Relaxed crystal structures

Nb2Be3Si (Fmmm), relaxed in r2SCAN:
{"group": "Fmmm", "cell": {"a": 6.59, "b": 7.145, "c": 12.387}, "sites": [["Nb", "8f", 0.25, 0.25, 0.25], ["Nb", "8g", 0.2495, 0, 0], ["Be", "8i", 0, 0, 0.1622], ["Be", "16m", 0, 0.2426, 0.0808], ["Si", "8i", 0, 0, 0.3341]]}

Nb16Be24Si8Br (P1), no spin, relaxed in r2SCAN:
{"group": "P1", "cell": {"a": 6.642, "b": 7.278, "c": 12.564, "alpha": 88.82, "beta": 89.78, "gamma": 89.43}, "sites": [["Nb", "1a", 0.26, 0.25, 0.255], ["Nb", "1a", 0.7559, 0.2474, 0.2617], ["Nb", "1a", 0.2586, 0.7473, 0.2495], ["Nb", "1a", 0.7552, 0.7452, 0.2527], ["Nb", "1a", 0.2529, 0.2208, 0.7293], ["Nb", "1a", 0.7547, 0.2324, 0.7415], ["Nb", "1a", 0.2539, 0.736, 0.7431], ["Nb", "1a", 0.7526, 0.7297, 0.7508], ["Nb", "1a", 0.2521, 0.9703, -0.0047], ["Nb", "1a", 0.7444, 0.9453, -0.0172], ["Nb", "1a", 0.2577, 0.527, 0.0124], ["Nb", "1a", 0.7533, 0.5103, -0.0046], ["Nb", "1a", 0.2562, -0.011, 0.5004], ["Nb", "1a", 0.7536, -0.0116, 0.4948], ["Nb", "1a", 0.2548, 0.4891, 0.4995], ["Nb", "1a", 0.7555, 0.4899, 0.4962], ["Be", "1a", 0.0064, 0.9691, 0.1683], ["Be", "1a", 0.005, -0.0279, 0.8287], ["Be", "1a", 0.0051, 0.4825, 0.6599], ["Be", "1a", 0.0077, 0.4949, 0.3423], ["Be", "1a", 0.5108, -0.0177, 0.6558], ["Be", "1a", 0.5055, -0.0065, 0.3367], ["Be", "1a", 0.5088, 0.4903, 0.1626], ["Be", "1a", 0.4888, 0.4757, 0.8366], ["Br", "1a", -0.0792, 0.1988, 0.0721], ["Be", "1a", -0.0036, 0.7478, 0.0781], ["Be", "1a", 0.9726, 0.2114, 0.8999], ["Be", "1a", 0.0115, 0.7358, 0.9134], ["Be", "1a", 0.0025, 0.7259, 0.5785], ["Be", "1a", -0.0016, 0.2437, 0.5771], ["Be", "1a", 0.0062, 0.7351, 0.4186], ["Be", "1a", 0.0087, 0.249, 0.4187], ["Be", "1a", 0.5104, 0.2301, 0.5767], ["Be", "1a", 0.507, 0.7423, 0.5783], ["Be", "1a", 0.5002, 0.2339, 0.4176], ["Be", "1a", 0.5047, 0.749, 0.4182], ["Be", "1a", 0.5085, 0.7371, 0.081], ["Be", "1a", 0.4698, 0.2526, 0.071], ["Be", "1a", 0.4922, 0.7243, 0.9127], ["Be", "1a", 0.5646, 0.2327, 0.9138], ["Be", "1a", 0.2713, 0.2683, 0.911], ["Si", "1a", 0.0083, -0.0053, 0.3363], ["Si", "1a", -0.0042, -0.02, 0.6588], ["Si", "1a", 0.0217, 0.4783, 0.8332], ["Si", "1a", 0.0152, 0.507, 0.1745], ["Si", "1a", 0.496, -0.0169, 0.8256], ["Si", "1a", 0.5055, -0.0041, 0.1638], ["Si", "1a", 0.5041, 0.4955, 0.335], ["Si", "1a", 0.5042, 0.4844, 0.6625]]}

Nb2Be3Si (Fmmm), relaxed in LAK:
{"group": "Fmmm", "cell": {"a": 6.673, "b": 7.176, "c": 12.436}, "sites": [["Nb", "8f", 0.25, 0.25, 0.25], ["Nb", "8g", 0.2495, 0, 0], ["Be", "8i", 0, 0, 0.1624], ["Be", "16m", 0, 0.243, 0.0809], ["Si", "8i", 0, 0, 0.3341]]}
